Relaxed structures: Fm-3m Cu(111) on P6322 BaAl2O4(0001)

4 cells of Cu(111) on 1 of BaAl2O4(0001), with [1-10] along [11-20]; the film is strained by +2.7% and +2.7% in the plane and −1.8% along its normal. The learned potential PET-MAD placed the film on the substrate, for up to three pairs of terminations. DFT then relaxed up to 6 Å on each side of the interface, with the rest of the substrate held and the rest of the film rigid, and the same atoms of each slab alone.

The interface (Al10Ba5Cu24O20), relaxed in r2SCAN+rVV10:
59
Lattice="5.1834 0 0 -2.5917 4.489 0 0 0 46.08" pbc="T T F"
O 2.599 1.495 6.786
Ba 2.587 4.488 7.045
Al 2.592 1.497 8.516
O 3.359 0.008 9.101
O 0.914 1.577 9.092
O 3.496 2.91 9.098
Al -0.001 2.993 9.575
Ba -0.001 0.001 11.315
O 0 2.989 11.316
Al 0 2.993 13.057
O 1.823 0 13.534
O -0.911 1.579 13.534
O 1.68 2.91 13.534
Al 2.592 1.496 14.012
Ba 0 0 15.751
O 2.592 1.496 15.751
Al 2.592 1.496 17.49
O 3.361 0 17.967
O 0.911 1.579 17.967
O -1.68 2.91 17.967
Al 0 2.993 18.445
Ba 0 0 20.184
O 0 2.993 20.184
Al 0 2.993 21.923
O 1.823 0 22.401
O -0.911 1.579 22.401
O 1.68 2.91 22.401
Al 2.593 1.5 22.891
O 2.642 1.657 24.635
Ba 2.546 4.39 24.553
O 0.42 4.001 26.223
Al 2.496 1.176 26.308
O 0.827 1.239 26.794
Al -0.038 2.676 27.215
O 3.445 2.286 27.26
Cu 3.612 1.756 29.269
Cu 2.322 3.963 29.33
Cu 1.042 1.701 29.359
Cu -0.189 3.969 29.443
Cu -0.276 0.981 31.309
Cu 2.357 1.003 31.346
Cu -1.558 3.226 31.341
Cu 1.074 3.205 31.366
Cu 1.024 0.252 33.341
Cu -0.269 2.491 33.347
Cu 3.619 0.242 33.357
Cu 2.327 2.49 33.375
Cu 1.017 1.75 35.372
Cu 3.608 1.75 35.372
Cu -0.279 3.994 35.372
Cu 2.312 3.994 35.372
Cu -0.283 0.995 37.372
Cu 2.308 0.995 37.372
Cu -1.579 3.239 37.372
Cu 1.013 3.239 37.372
Cu 1.013 0.247 39.359
Cu 3.605 0.247 39.359
Cu -0.283 2.492 39.359
Cu 2.309 2.492 39.359

The strained slab of Fm-3m Cu(111) alone (Cu24), relaxed in r2SCAN+rVV10:
24
Lattice="5.1834 0 0 -2.5917 4.489 0 0 0 23.04" pbc="T T F"
Cu 1.079 1.724 6.515
Cu 3.671 1.724 6.515
Cu -0.216 3.969 6.515
Cu 2.375 3.969 6.515
Cu -0.218 0.976 8.498
Cu 2.374 0.976 8.498
Cu -1.514 3.221 8.498
Cu 1.078 3.221 8.498
Cu 1.062 0.237 10.507
Cu 3.654 0.237 10.507
Cu -0.234 2.481 10.507
Cu 2.358 2.481 10.507
Cu 1.057 1.736 12.518
Cu 3.649 1.736 12.518
Cu -0.239 3.98 12.518
Cu 2.353 3.98 12.518
Cu -0.243 0.981 14.518
Cu 2.349 0.981 14.518
Cu -1.539 3.225 14.518
Cu 1.053 3.225 14.518
Cu 1.054 0.233 16.505
Cu 3.646 0.233 16.505
Cu -0.242 2.478 16.505
Cu 2.35 2.478 16.505

The interface (Al10Ba5Cu24O20), relaxed in r2SCAN+rVV10:
59
Lattice="5.1834 0 0 -2.5917 4.489 0 0 0 46.08" pbc="T T F"
Al 2.585 1.495 6.722
O 3.333 0.004 6.94
O 0.919 1.592 6.932
O 3.5 2.888 6.952
Al -0.005 2.991 7.373
O 0.004 2.99 9.122
Ba 2.587 4.488 9.106
Al 0 2.993 10.861
O 1.823 0 11.338
O -0.911 1.579 11.338
O 1.68 2.91 11.338
Al 2.592 1.496 11.816
Ba 0 0 13.555
O 2.592 1.496 13.555
Al 2.592 1.496 15.294
O 3.361 0 15.772
O 0.911 1.579 15.772
O -1.68 2.91 15.772
Al 0 2.993 16.249
Ba 0 0 17.988
O 0 2.993 17.988
Al 0 2.993 19.727
O 1.823 0 20.205
O -0.911 1.579 20.205
O 1.68 2.91 20.205
Al 2.592 1.496 20.683
Ba 5.175 0.003 22.42
O 2.595 1.495 22.422
Al 2.577 1.502 24.164
O 0.891 1.605 24.621
O 3.501 2.908 24.645
O 0.732 4.486 24.652
Al -0.017 2.994 25.211
Ba 5.165 0.011 26.652
O -0.008 2.971 26.955
Cu -0.011 2.975 28.961
Cu 1.312 0.745 29.472
Cu 3.853 0.742 29.478
Cu 2.58 2.942 29.469
Cu -0.006 1.518 31.356
Cu 2.585 1.474 31.444
Cu -1.264 3.695 31.352
Cu 1.25 3.694 31.355
Cu -1.27 2.207 33.399
Cu 1.31 2.209 33.402
Cu 0.022 4.444 33.399
Cu 2.613 4.449 33.353
Cu 1.329 0.702 35.403
Cu 3.921 0.702 35.403
Cu 0.033 2.946 35.403
Cu 2.625 2.946 35.403
Cu 0.037 1.443 37.403
Cu 2.629 1.443 37.403
Cu -1.259 3.688 37.403
Cu 1.333 3.688 37.403
Cu -1.259 2.192 39.39
Cu 1.333 2.192 39.39
Cu -2.555 4.437 39.39
Cu 0.037 4.437 39.39
